Relaxed structures from a DFT study of the reaction Si-C + HF → Si-F + H-C of one molecule with one Si-C bond in hydrogenated amorphous silicon carbide (SiC:H) with 42% H (modelled as Si40C44H60)

They can include metastable forms, forms that only their symmetry keeps from distorting, and reference structures, such as a clean host or a free molecule. Many lattices were held, and may come from another functional. Learned potentials proposed many of the starting structures, and made any amorphous part.

A cell of the film with the gas or its products, at a minimum along the reaction's path (44 C, 1 F, 61 H and 40 Si atoms), relaxed in r2SCAN+rVV10:
146
Lattice="10.943 0.0954 0.0464 0.0958 11.2304 -0.11 0.0471 -0.1086 11.5707" pbc="T T T"
H 4.734 2.057 0.017
Si 9.612 3.08 0.047
H 0.742 7.291 0.031
C 7.883 3.924 0.08
Si 8.386 5.718 0.064
H 7.151 7.859 0.145
H 7.899 10.839 0.068
H 3.073 1.037 0.193
C 6.876 6.8 0.241
H 5.621 10.959 0.255
Si 4.024 4.306 0.394
H 10.062 9.65 0.439
C 10.857 10.391 0.585
Si 1.585 9.476 0.723
C 1.389 7.63 0.845
Si 3.066 6.832 0.859
H 2.78 3.797 1.048
H 10.598 5.899 1.097
C 4.482 8.021 1.18
C 6.998 1.752 1.523
C 9.582 5.874 1.504
H 10.612 10.962 1.49
H 6.048 1.209 1.619
Si 6.923 3.664 1.699
C 5.34 4.775 1.69
Si 5.818 6.702 1.748
H 0.344 2.815 1.81
C 10.188 2.932 1.83
H 0.904 7.346 1.781
H 2.992 5.894 2.016
H 9.422 6.841 1.982
H 2.902 11.142 1.97
C 2.511 10.142 2.2
H 9.836 2.028 2.342
H 7.597 1.363 2.36
F 7.909 9.971 2.464
H 4.855 4.478 2.629
Si 9.558 4.466 2.739
Si 3.869 8.95 2.661
H 10.221 8.475 2.778
H 7.655 7.58 3.03
H 1.848 10.26 3.066
C 7.791 4.184 3.322
H 4.67 1.048 3.407
C 6.707 7.148 3.391
H 3.166 7.832 3.391
H 7.798 9.754 3.383
C 10.458 8.147 3.793
H 9.388 0.102 3.858
H 10.49 4.75 3.871
H 10.258 7.081 3.897
H 0.597 8.191 3.894
C 4.994 9.63 3.941
H 7.826 3.281 3.959
H 4.631 5.538 4.017
H 0.213 10.836 4.027
H 2.158 1.381 4.156
H 5.329 2.716 4.333
H 7.556 0.495 4.445
Si 7.025 5.598 4.373
Si 5.113 0.173 4.52
C 10.16 10.977 4.532
Si 6.197 8.449 4.708
C 5.201 5.328 4.932
Si 9.666 9.258 5.045
H 2.666 3.655 5.097
C 6.792 0.602 5.223
H 9.256 5.76 5.242
H 2.474 8.994 5.326
H 2.92 6.607 5.401
H 6.809 1.652 5.518
Si 4.982 3.582 5.479
C 7.799 9.108 5.481
Si 3.881 9.467 5.483
Si 2.515 1.363 5.606
H 9.831 2.253 5.638
C 8.303 5.915 5.768
C 3.848 0.098 5.931
H 0.996 5.733 5.869
C 3.145 3.145 5.963
Si 10.169 0.882 6.111
H 0.295 4.14 6.114
Si 4.226 6.435 6.104
H 1.334 10.811 6.144
C 5.01 8.116 6.251
Si 7.428 10.715 6.53
C 1.061 0.634 6.553
C 0.822 4.957 6.623
Si 8.424 7.684 6.634
C 6.27 3.627 6.843
H 0.106 7.958 6.762
C 10.116 8.62 6.752
Si 7.945 4.52 7.072
H 6.502 2.626 7.216
Si 2.428 4.291 7.336
H 10.012 3.06 7.444
H 0.152 5.358 7.391
C 8.961 0.246 7.476
H 5.313 1.592 7.535
Si 4.533 0.362 7.619
C 3.821 5.529 7.696
C 5.993 10.358 7.833
C 9.108 3.26 8.028
H 1.393 7.071 8.013
Si 5.746 8.459 7.972
H 2.823 9.395 8.069
Si 9.937 9.951 8.127
Si 5.138 4.273 8.209
C 7.477 7.736 8.262
Si 1.384 0.614 8.381
Si 7.738 5.937 8.825
Si 8.685 1.587 8.882
H 0.542 1.722 8.867
H 9.493 3.871 8.853
C 3.233 0.829 8.959
C 1.697 7.281 9.043
C 0.529 10.388 9.041
C 2.162 3.653 9.095
Si 3.42 6.537 9.249
Si 1.895 9.126 9.236
H 1.235 3.125 9.287
Si 3.749 2.673 9.363
Si 8.2 9.119 9.438
C 6.288 4.903 9.516
C 4.86 7.74 9.513
Si 6.563 10.869 9.529
H 2.119 4.555 9.715
H 0.962 6.808 9.698
C 7.041 1.453 9.806
H 10.016 5.325 9.757
C 9.207 6.019 9.991
H 9.629 7.027 9.974
Si 6.549 3.243 10.423
Si 5.586 6.276 10.527
C 9.539 1.384 10.642
Si 3.472 0.007 10.661
Si 10.941 0.191 10.812
H 8.63 8.612 10.763
C 2.737 9.579 10.805
C 5.292 10.523 10.848
H 1.213 0.924 11.027
C 4.78 2.841 10.956
H 10.645 3.894 10.998
C 3.796 5.76 10.973
Si 4.479 8.838 11.026
Si 7.877 0.953 11.47

A cell of the film after the reaction (44 C, 1 F, 61 H and 40 Si atoms), relaxed in r2SCAN+rVV10:
146
Lattice="10.943 0.0954 0.0464 0.0958 11.2304 -0.11 0.0471 -0.1086 11.5707" pbc="T T T"
H 4.695 2.096 0.004
Si 9.565 3.131 0.01
Si 8.339 5.783 0.046
C 7.839 3.98 0.052
H 7.082 7.91 0.118
H 7.864 10.887 0.056
H 3.006 1.08 0.169
C 6.817 6.849 0.223
H 5.543 11.01 0.24
Si 3.97 4.343 0.368
H 10.001 9.702 0.424
C 10.799 10.444 0.541
Si 1.521 9.515 0.673
Si 2.995 6.881 0.823
C 1.31 7.671 0.759
H 2.724 3.834 1.019
H 10.553 5.933 1.06
C 4.416 8.072 1.13
H 10.577 11.041 1.436
C 6.961 1.8 1.484
C 9.546 5.945 1.489
H 6.013 1.253 1.588
Si 6.871 3.718 1.665
C 5.279 4.819 1.663
Si 5.739 6.75 1.72
H 0.759 7.375 1.653
H 0.291 2.871 1.782
C 10.134 2.986 1.796
H 2.851 11.146 1.937
H 2.911 5.964 1.997
H 9.434 6.911 1.995
C 2.449 10.148 2.163
H 7.571 1.426 2.323
H 9.782 2.085 2.314
H 4.803 4.523 2.607
Si 3.846 9.001 2.625
Si 9.504 4.525 2.71
H 7.494 7.727 3.033
H 1.796 10.277 3.03
C 7.731 4.252 3.279
H 4.628 1.132 3.369
C 6.572 7.226 3.371
H 3.303 7.832 3.396
H 1.372 8.053 3.412
F 9.374 8.244 3.83
H 9.495 10.787 3.788
H 7.761 3.358 3.93
H 10.427 4.776 3.856
C 4.919 9.737 3.905
H 0.268 10.95 3.875
H 4.566 5.595 4.011
H 0.364 6.739 4.004
H 2.113 1.441 4.119
H 5.263 2.761 4.314
Si 6.957 5.669 4.327
C 0.861 7.674 4.291
H 7.541 0.444 4.437
Si 5.079 0.267 4.488
C 10.336 10.701 4.49
Si 6.012 8.492 4.705
H 8.139 9.468 4.735
C 5.152 5.373 4.913
Si 10.462 8.878 4.906
H 1.615 7.449 5.032
H 2.591 3.735 5.096
C 6.766 0.66 5.187
H 9.179 5.848 5.19
H 2.377 9.231 5.267
H 6.856 1.72 5.43
H 9.756 2.018 5.361
H 2.866 6.468 5.381
Si 3.799 9.582 5.446
Si 4.92 3.63 5.457
Si 2.462 1.429 5.573
C 7.506 9.161 5.566
C 8.221 5.978 5.716
C 3.821 0.201 5.908
C 3.079 3.204 5.945
H 0.878 5.701 5.884
Si 10.136 0.726 6.006
Si 4.153 6.449 6.097
H 1.377 10.835 6.122
H 0.224 4.105 6.19
C 4.831 8.169 6.234
C 1.022 0.648 6.504
Si 8.306 7.762 6.543
Si 7.304 10.766 6.53
C 0.743 4.948 6.662
C 10.046 8.531 6.703
C 6.206 3.669 6.816
Si 7.881 4.57 7.016
H 9.818 2.935 7.132
H 10.756 7.783 7.079
H 6.449 2.664 7.172
Si 2.37 4.318 7.344
C 8.902 0.226 7.406
H 0.083 5.351 7.437
Si 4.468 0.432 7.613
H 5.274 1.646 7.572
C 3.766 5.552 7.694
C 5.895 10.409 7.832
C 9.068 3.255 7.863
H 1.424 7.137 7.922
Si 5.648 8.505 7.937
H 2.775 9.454 8.031
Si 9.873 9.936 8.05
Si 5.085 4.303 8.192
C 7.388 7.768 8.201
Si 1.313 0.654 8.335
H 9.654 3.853 8.573
Si 8.644 1.618 8.812
H 0.458 1.764 8.795
Si 7.678 5.974 8.782
C 3.156 0.878 8.934
C 1.657 7.327 8.975
C 0.458 10.411 8.978
C 2.11 3.682 9.104
Si 3.366 6.572 9.23
Si 1.842 9.172 9.188
H 1.19 3.14 9.295
Si 3.697 2.711 9.352
Si 8.135 9.135 9.378
C 6.234 4.946 9.49
C 4.797 7.781 9.489
Si 6.5 10.911 9.508
H 0.882 6.838 9.57
H 2.055 4.587 9.719
H 9.915 5.307 9.724
C 6.999 1.493 9.76
H 9.611 7.034 9.903
C 9.144 6.046 9.952
Si 6.505 3.291 10.394
Si 5.532 6.32 10.503
Si 3.405 0.055 10.631
C 9.493 1.435 10.588
Si 10.878 0.222 10.749
H 8.575 8.624 10.699
C 2.673 9.626 10.761
C 5.23 10.574 10.828
H 1.16 0.943 10.949
C 4.739 2.876 10.938
H 10.602 3.942 10.963
C 3.739 5.798 10.951
Si 4.414 8.885 10.988
Si 7.836 1.002 11.424
H 0.758 7.243 11.472

A cell of the film after the reaction (44 C, 1 F, 61 H and 40 Si atoms), relaxed in r2SCAN+rVV10:
146
Lattice="11.5108 0.0147 0.3365 0.017 11.3964 0.351 0.337 0.3487 11.2962" pbc="T T T"
C 2.835 0.881 0.342
H 0.666 6.464 0.318
H 7.387 1.198 0.367
C 4.316 3.718 0.595
H 8.967 6.193 0.62
H 6.616 7.952 0.553
Si 1.194 1.696 0.78
C 8.014 0.476 0.941
H 3.416 4.252 0.912
C 11.212 0.511 1.019
Si 10.341 8.085 0.994
H 5.338 10.157 1.13
Si 9.569 1.539 1.184
H 6.891 5.415 1.397
H 4.893 3.436 1.482
C 9.443 6.569 1.535
Si 1.66 8.95 1.724
H 10.188 5.809 1.818
Si 3.554 0.061 1.949
H 1.888 5.725 2.194
C 5.238 10.525 2.158
Si 6.726 0.161 2.32
H 4.673 6.702 2.279
C 1.022 2.435 2.426
C 7.135 5.219 2.45
H 6.681 8.483 2.385
C 11.208 8.996 2.447
H 6.22 1.554 2.536
H 9.544 2.142 2.548
H 1.626 3.351 2.49
H 7.723 4.291 2.451
Si 2.283 7.064 2.707
H 8.268 9.009 2.807
H 11.489 2.753 2.896
Si 8.263 6.654 2.935
C 2.746 9.885 2.949
Si 11.07 10.796 2.889
H 6.197 5.024 2.964
C 4.152 7.209 3.107
C 7.455 8.334 3.144
H 3.781 2.253 3.205
Si 4.409 9.123 3.226
C 3.422 1.233 3.392
H 9.691 11.033 3.37
Si 1.593 1.387 3.8
H 11.394 5.009 3.779
C 0.661 11.139 4.117
H 4.028 0.823 4.207
C 1.202 7.727 4.192
Si 10.845 8.127 4.221
H 4.072 4.795 4.277
H 1.856 5.071 4.283
C 7.294 11.002 4.392
C 9.351 6.658 4.458
Si 1.803 9.661 4.53
H 8.342 11.279 4.523
H 0.637 3.352 4.628
H 8.545 3.731 4.603
H 6.699 0.24 4.731
Si 4.478 6.179 4.685
Si 6.903 9.198 4.75
H 9.991 2.774 4.937
H 6.433 4.777 4.886
Si 10.439 5.256 4.898
C 5.056 9.25 4.969
H 9.776 0.41 5.121
C 1.248 2.629 5.169
C 9.456 3.688 5.213
Si 1.564 6.197 5.195
H 2.198 3.14 5.37
C 6.241 5.75 5.354
H 4.793 8.276 5.413
Si 7.945 6.563 5.803
C 10.555 9.143 5.812
Si 10.988 11.005 5.817
H 4.514 0.311 5.89
C 3.163 6.581 6.075
C 7.534 8.292 6.297
H 5.937 5.469 6.376
C 11.451 5.908 6.392
C 2.506 9.78 6.427
Si 4.383 10.233 6.402
H 8.23 11.428 6.572
Si 0.548 2.112 6.777
H 3.386 5.827 6.848
Si 9.042 9.108 6.935
Si 9.1 3.754 7.035
Si 11.37 7.756 7.008
Si 2.305 8.008 7.043
C 11.524 0.319 7.106
C 8.395 5.5 7.363
H 8.048 2.786 7.465
H 5.37 7.093 7.537
C 8.445 10.847 7.472
H 1.63 4.541 7.729
H 7.385 5.214 7.714
Si 6.359 8.174 7.759
C 10.704 3.303 7.904
Si 11.694 4.884 7.923
C 5.47 9.803 7.913
Si 1.518 10.753 7.886
H 3.821 0.304 7.952
H 6.361 0.992 8.004
C 9.986 8.027 8.257
Si 2.21 2.029 8.413
H 4.392 3.217 8.446
Si 9.958 11.327 8.445
C 2.859 0.284 8.476
Si 6.859 10.981 8.477
Si 8.855 6.658 8.778
H 4.833 9.765 8.808
C 2.712 7.761 8.853
H 3.785 7.916 9.015
H 11.408 5.706 9.127
H 2.527 6.695 9.056
C 3.549 3.145 9.15
H 3.162 4.162 9.299
C 7.309 7.587 9.301
C 0.641 10.035 9.446
Si 10.414 9.38 9.472
C 0.787 1.913 9.561
Si 10.546 2.53 9.61
C 9.866 0.8 9.699
H 6.625 6.863 9.776
H 9.315 5.875 9.957
Si 1.71 8.699 10.134
H 1.078 2.673 10.268
C 7.201 10.574 10.253
H 11.516 6.992 10.529
H 4.759 11.11 10.52
H 5.584 1.919 10.551
Si 3.306 11.261 10.649
Si 7.696 8.822 10.669
Si 4.267 2.576 10.83
H 6.321 10.919 10.797
Si 11.595 11.716 10.797
C 0.53 7.561 10.965
H 8.897 3.68 11.097
C 9.486 9.361 11.127
Si 8.748 11.169 11.086
C 9.928 3.312 11.2
H 5.272 4.76 11.307
C 2.769 9.603 11.338
F 1.648 3.62 11.415
H 3.719 9.063 11.521
H 10.539 4.154 11.553

A cell of the film after the reaction (44 C, 1 F, 61 H and 40 Si atoms), relaxed in r2SCAN+rVV10:
146
Lattice="11.4474 0.0899 0.2457 0.0923 10.924 -0.1013 0.2457 -0.1011 11.2469" pbc="T T T"
C 1.945 2.427 0.161
H 2.168 6.121 0.224
Si 3.125 0.954 0.263
H 6.346 9.329 0.306
H 2.86 9.456 0.348
C 2.217 10.348 0.382
F 4.671 7.047 0.577
C 2.643 5.29 0.762
H 6.71 5.977 0.798
C 9.747 5.07 0.898
C 8.751 8.081 0.864
Si 10.573 8.694 0.904
H 5.405 0.455 0.98
C 10.618 2.026 0.992
H 7.424 2.778 1.038
H 10.799 5.356 1.03
H 11.412 7.533 1.323
Si 9.57 0.536 1.471
C 4.548 0.905 1.498
H 1.907 4.929 1.49
Si 4.067 5.99 1.649
Si 0.753 2.442 1.665
H 4.918 3.712 1.719
H 4.879 1.853 1.925
H 9.32 4.982 1.91
H 7.179 9.953 2.043
Si 1.266 10.368 1.986
C 10.851 10.126 2.092
H 6.247 4.728 2.249
H 4.306 0.237 2.333
H 7.271 1.049 2.318
H 0.656 3.763 2.337
C 5.163 4.609 2.293
H 1.967 8.064 2.346
H 5.508 8.098 2.427
Si 7.787 8.71 2.549
H 6.469 6.657 2.648
C 8.269 1.129 2.763
H 3.682 6.82 2.799
H 3.238 9.197 2.776
C 1.352 1.138 2.858
H 8.487 2.199 2.863
C 2.165 8.997 2.888
C 6.296 7.658 3.05
H 2.403 1.359 3.088
H 10.763 7.916 3.463
H 8.593 6.171 3.564
H 0.822 1.187 3.813
Si 10.488 9.336 3.773
H 1.981 8.812 3.943
H 4.389 1.943 4.045
H 7.823 3.531 4.011
H 10.586 4.392 4.033
H 3.172 4.925 3.967
H 0.805 6.857 3.975
Si 4.585 4.447 4.066
C 8.679 9.387 4.117
Si 8.28 0.426 4.52
H 10.553 1.53 4.527
H 5.081 9.939 4.568
C 8.727 6.267 4.651
C 4.546 2.72 4.8
Si 5.568 7.371 4.798
C 0.414 6.535 4.94
H 4.176 7.898 4.87
C 7.68 3.519 5.099
Si 10.438 5.447 5.085
H 0.933 10.005 5.083
C 5.55 5.564 5.23
C 9.827 1.385 5.332
H 1.199 5.962 5.439
Si 8.437 7.975 5.393
C 11.36 9.708 5.447
H 1.988 2.13 5.503
Si 7.392 5.283 5.546
C 6.76 0.733 5.747
Si 6.165 2.515 5.678
Si 5.874 10.007 5.834
H 2.584 5.156 5.928
Si 9.203 3.026 6.075
C 6.673 8.224 6.055
Si 3.195 2.71 6.154
Si 11.376 8.042 6.345
H 8.192 9.975 6.251
Si 10.313 0.046 6.57
C 3.076 4.503 6.647
C 10.276 4.56 6.741
Si 4.834 5.018 6.918
C 9.605 7.759 6.892
C 8.752 10.42 7.06
H 0.848 2.737 7.224
H 4.315 8.938 7.319
C 5.774 3.403 7.357
C 7.653 5.692 7.427
H 1.772 6.994 7.362
C 4.858 9.888 7.378
Si 7.554 0.937 7.464
H 4.116 10.669 7.492
H 2.568 4.603 7.606
C 1.039 7.777 7.592
C 8.495 2.547 7.66
Si 9.424 6.063 7.703
Si 6.613 7.286 7.792
H 1.618 8.696 7.753
C 3.42 1.898 7.877
H 2.965 0.914 7.984
Si 11.481 3.911 8.057
C 4.965 6.448 8.15
H 4.062 7.067 8.078
Si 8.922 8.985 8.144
H 0.428 0.649 8.187
Si 7.336 3.977 8.152
H 0.881 4.958 8.214
C 10.838 0.414 8.326
H 2.736 2.544 8.453
Si 5.108 2.267 8.707
Si 9.72 1.852 8.855
Si 5.926 9.978 8.928
H 2.175 10.145 8.915
C 6.474 0.846 9.023
C 7.313 8.62 9.049
H 4.983 6.061 9.18
H 2.644 4.292 9.51
C 10.108 6.356 9.506
Si 11.71 7.459 9.504
Si 10.243 10.093 9.586
C 10.897 3.037 9.701
H 10.613 5.4 9.731
H 1.265 6.547 9.99
H 5.036 9.671 10.074
H 3.977 0.756 10.163
Si 8 1.191 10.241
Si 1.369 10.283 10.16
C 5.035 3.268 10.374
Si 6.853 4.036 10.402
Si 0.597 1.71 10.474
H 6.742 6.507 10.453
C 11.494 9.059 10.457
Si 3.215 3.803 10.788
Si 7.925 9.058 10.928
C 7.292 5.746 11.013
C 8.978 10.673 10.97
H 5.232 2.482 11.12
C 8.012 2.798 11.245
Si 9.079 6.3 11.181
Si 9.885 3.285 11.35

A cell of the film with the gas or its products, at a minimum along the reaction's path (44 C, 1 F, 61 H and 40 Si atoms), relaxed in r2SCAN+rVV10:
146
Lattice="11.5108 0.0147 0.3365 0.017 11.3964 0.351 0.337 0.3487 11.2962" pbc="T T T"
C 2.852 0.803 0.306
H 7.387 1.265 0.404
Si 1.085 1.484 0.463
H 10.196 3.827 0.481
H 0.617 6.632 0.486
C 4.245 3.702 0.619
H 8.879 6.225 0.644
H 6.587 8.087 0.56
H 3.326 4.267 0.797
C 11.117 0.342 1.039
C 7.994 0.513 0.958
Si 10.289 8.121 1.01
H 5.325 10.171 1.133
Si 9.575 1.497 1.268
H 6.865 5.397 1.472
C 9.393 6.6 1.538
H 4.719 3.47 1.577
Si 1.651 8.948 1.74
H 10.144 5.835 1.795
Si 3.534 0.062 1.929
C 1.022 2.543 2.018
H 1.762 3.355 2.032
H 1.879 5.739 2.233
C 5.226 10.53 2.164
Si 6.7 0.179 2.323
H 4.677 6.712 2.306
H 6.668 8.474 2.411
H 6.183 1.569 2.535
H 11.55 3.029 2.476
H 7.753 4.294 2.506
C 7.142 5.208 2.519
C 11.198 8.932 2.475
H 9.611 2.006 2.672
Si 2.288 7.078 2.741
H 8.252 9.014 2.82
Si 10.997 10.714 2.906
Si 8.256 6.663 2.98
C 2.736 9.898 2.954
H 3.742 2.293 3.108
H 6.224 4.989 3.058
C 4.157 7.222 3.133
C 7.444 8.342 3.171
Si 4.402 9.14 3.238
C 3.326 1.297 3.302
H 9.616 10.889 3.406
Si 1.476 1.501 3.57
H 11.369 4.986 3.842
C 0.617 11.199 4.054
H 3.819 0.91 4.202
C 1.208 7.758 4.219
Si 10.848 8.119 4.247
H 4.087 4.821 4.325
H 1.861 5.106 4.322
C 7.27 11.037 4.4
C 9.354 6.668 4.497
Si 1.783 9.724 4.525
H 8.307 11.343 4.54
H 6.649 0.262 4.728
H 0.599 3.447 4.668
Si 4.488 6.21 4.721
H 8.524 3.731 4.799
Si 6.897 9.229 4.762
H 6.434 4.801 4.981
Si 10.433 5.266 4.971
C 5.049 9.284 4.978
H 9.766 0.461 5.115
C 1.211 2.641 5.085
H 9.989 2.785 5.058
H 2.2 3.104 5.22
Si 1.572 6.237 5.229
C 9.468 3.699 5.359
C 6.246 5.79 5.416
H 4.777 8.319 5.436
H 4.5 0.373 5.842
C 10.567 9.191 5.811
Si 10.989 11.069 5.799
Si 7.954 6.599 5.851
C 3.173 6.631 6.099
C 7.542 8.342 6.314
H 5.934 5.545 6.446
C 11.464 5.95 6.433
C 2.499 9.84 6.423
Si 4.379 10.297 6.388
H 8.248 11.503 6.558
Si 0.587 2.163 6.807
H 3.399 5.891 6.885
Si 9.05 9.177 6.935
Si 11.373 7.812 7.024
Si 2.305 8.068 7.04
C 11.531 0.376 7.097
Si 9.164 3.802 7.193
C 8.412 5.553 7.43
C 8.459 10.927 7.463
H 5.364 7.177 7.562
H 8.128 2.841 7.671
Si 0.247 4.955 7.651
H 1.703 4.676 7.795
H 7.405 5.254 7.776
Si 6.36 8.253 7.771
H 3.78 0.425 7.948
C 5.478 9.889 7.898
Si 1.516 10.806 7.885
H 6.369 1.08 7.966
C 10.802 3.373 8.046
C 9.984 8.101 8.266
H 4.485 3.028 8.43
Si 9.964 11.428 8.45
C 2.836 0.331 8.501
Si 6.868 11.072 8.456
Si 2.178 2.094 8.606
Si 8.852 6.745 8.814
H 4.843 9.862 8.795
C 2.703 7.81 8.85
H 2.567 6.731 9.021
H 3.768 8.004 9.03
H 11.432 5.841 9.14
C 3.66 3.115 9.152
H 3.399 4.175 9.249
C 7.302 7.679 9.323
C 0.632 10.069 9.436
Si 10.396 9.457 9.473
C 9.924 0.911 9.707
Si 10.688 2.633 9.805
H 6.616 6.96 9.802
C 0.914 2.033 9.947
H 9.325 5.982 10.004
Si 1.677 8.72 10.126
C 7.228 10.69 10.234
H 4.782 10.98 10.478
H 11.458 6.951 10.626
Si 3.341 11.208 10.627
H 5.629 1.896 10.662
F 1.652 4.894 10.698
Si 7.683 8.931 10.675
H 1.254 5.75 10.755
H 6.373 11.066 10.798
Si 11.589 11.721 10.803
Si 4.288 2.533 10.859
C 0.494 7.589 10.987
C 9.48 9.434 11.137
Si 8.779 11.26 11.082
H 8.907 3.697 11.251
C 2.748 9.576 11.343
C 9.942 3.348 11.368
H 5.267 4.704 11.358
H 3.679 9.002 11.512

A cell of the film after the reaction (44 C, 1 F, 61 H and 40 Si atoms), relaxed in r2SCAN+rVV10:
146
Lattice="11.5108 0.0147 0.3365 0.017 11.3964 0.351 0.337 0.3487 11.2962" pbc="T T T"
C 2.821 0.765 0.305
H 1.101 6.062 0.335
H 7.353 1.315 0.436
Si 1.059 1.442 0.475
H 10.2 3.801 0.473
H 6.441 8.195 0.518
C 4.219 3.65 0.645
H 8.772 6.202 0.682
H 3.303 4.191 0.9
C 7.947 0.533 0.958
C 11.088 0.308 1.059
Si 10.028 8.173 1.084
H 5.296 10.176 1.115
Si 9.551 1.476 1.277
H 4.752 3.403 1.568
H 6.766 5.34 1.553
C 9.276 6.585 1.579
Si 1.585 8.885 1.713
H 10.116 5.901 1.776
C 0.985 2.515 2.02
H 1.721 3.331 2.054
C 5.193 10.511 2.154
Si 6.657 0.169 2.324
H 1.871 5.677 2.312
H 4.631 6.684 2.279
Si 3.509 11.419 2.273
H 6.642 8.437 2.404
H 11.51 2.993 2.477
H 7.731 4.24 2.517
C 11.114 8.887 2.465
H 6.127 1.552 2.551
C 7.085 5.127 2.583
H 9.589 1.982 2.682
Si 2.248 7.042 2.747
H 8.227 8.944 2.852
C 2.686 9.853 2.922
Si 10.957 10.682 2.922
Si 8.182 6.595 3.039
H 3.69 2.26 3.078
H 6.197 4.854 3.146
C 4.127 7.198 3.114
C 7.393 8.293 3.187
Si 4.366 9.111 3.212
C 3.281 1.265 3.288
H 9.577 10.862 3.418
Si 1.436 1.463 3.57
H 11.309 4.942 3.879
C 0.583 11.161 4.052
H 3.787 0.894 4.186
C 1.166 7.721 4.22
H 4.075 4.787 4.282
H 1.788 5.043 4.341
Si 10.805 8.076 4.263
C 7.244 11.019 4.394
C 9.308 6.633 4.532
Si 1.754 9.701 4.505
H 8.283 11.322 4.531
H 6.63 0.241 4.731
H 0.527 3.388 4.678
Si 4.458 6.178 4.695
H 8.462 3.715 4.847
Si 6.862 9.213 4.756
C 5.015 9.276 4.95
Si 10.382 5.233 5.015
H 9.781 0.452 5.131
C 1.159 2.594 5.087
H 9.92 2.755 5.104
H 6.391 4.77 5.078
H 2.14 3.076 5.211
Si 1.525 6.192 5.229
C 9.406 3.672 5.406
C 6.199 5.784 5.449
H 4.73 8.323 5.424
H 4.448 0.404 5.776
C 10.55 9.155 5.824
Si 10.983 11.029 5.821
Si 7.912 6.586 5.885
C 3.141 6.592 6.054
C 7.521 8.345 6.308
Si 4.352 10.329 6.33
C 2.479 9.841 6.357
H 5.868 5.606 6.486
C 11.429 5.924 6.466
H 8.335 11.5 6.546
Si 0.561 2.119 6.819
H 3.379 5.883 6.863
Si 9.034 9.156 6.943
Si 2.33 8.071 6.963
C 11.539 0.315 7.131
Si 11.352 7.784 7.058
Si 9.122 3.784 7.24
C 8.358 5.539 7.468
H 5.314 7.266 7.499
C 8.495 10.919 7.457
H 8.092 2.832 7.748
Si 6.326 8.312 7.743
H 7.351 5.227 7.803
C 5.503 9.985 7.823
H 6.425 1.159 7.853
H 1.648 4.702 7.886
Si 1.504 10.711 7.905
H 3.749 0.377 7.953
Si 11.699 4.959 8.036
C 10.778 3.338 8.06
C 9.935 8.077 8.282
Si 6.892 11.144 8.382
C 2.805 0.283 8.506
H 4.418 3.126 8.467
Si 9.986 11.364 8.481
Si 2.151 2.043 8.609
H 3.877 8.742 8.618
C 3.033 8.064 8.661
H 4.917 10.05 8.748
Si 8.779 6.75 8.845
H 3.445 7.073 8.868
C 3.588 3.11 9.187
H 11.312 5.807 9.196
H 3.251 4.146 9.329
C 7.229 7.724 9.307
Si 10.393 9.389 9.518
C 0.675 9.849 9.463
C 9.93 0.867 9.723
Si 10.675 2.586 9.811
H 6.519 7.026 9.783
H 1.707 5.999 9.939
C 0.896 1.988 9.958
H 9.208 6.004 10.059
Si 1.93 8.488 10.089
C 7.166 10.777 10.178
H 4.737 10.913 10.481
H 5.588 1.872 10.632
Si 7.57 9.005 10.639
Si 3.299 11.16 10.632
C 1.997 6.685 10.741
H 6.3 11.177 10.705
Si 11.584 11.643 10.836
Si 4.249 2.496 10.866
H 3.068 6.515 10.936
Si 8.71 11.293 11.071
C 9.354 9.483 11.151
H 8.908 3.683 11.251
F 11.36 7.8 11.289
C 9.939 3.32 11.371
H 5.191 4.687 11.367
C 2.743 9.532 11.358
H 3.7 9.044 11.644
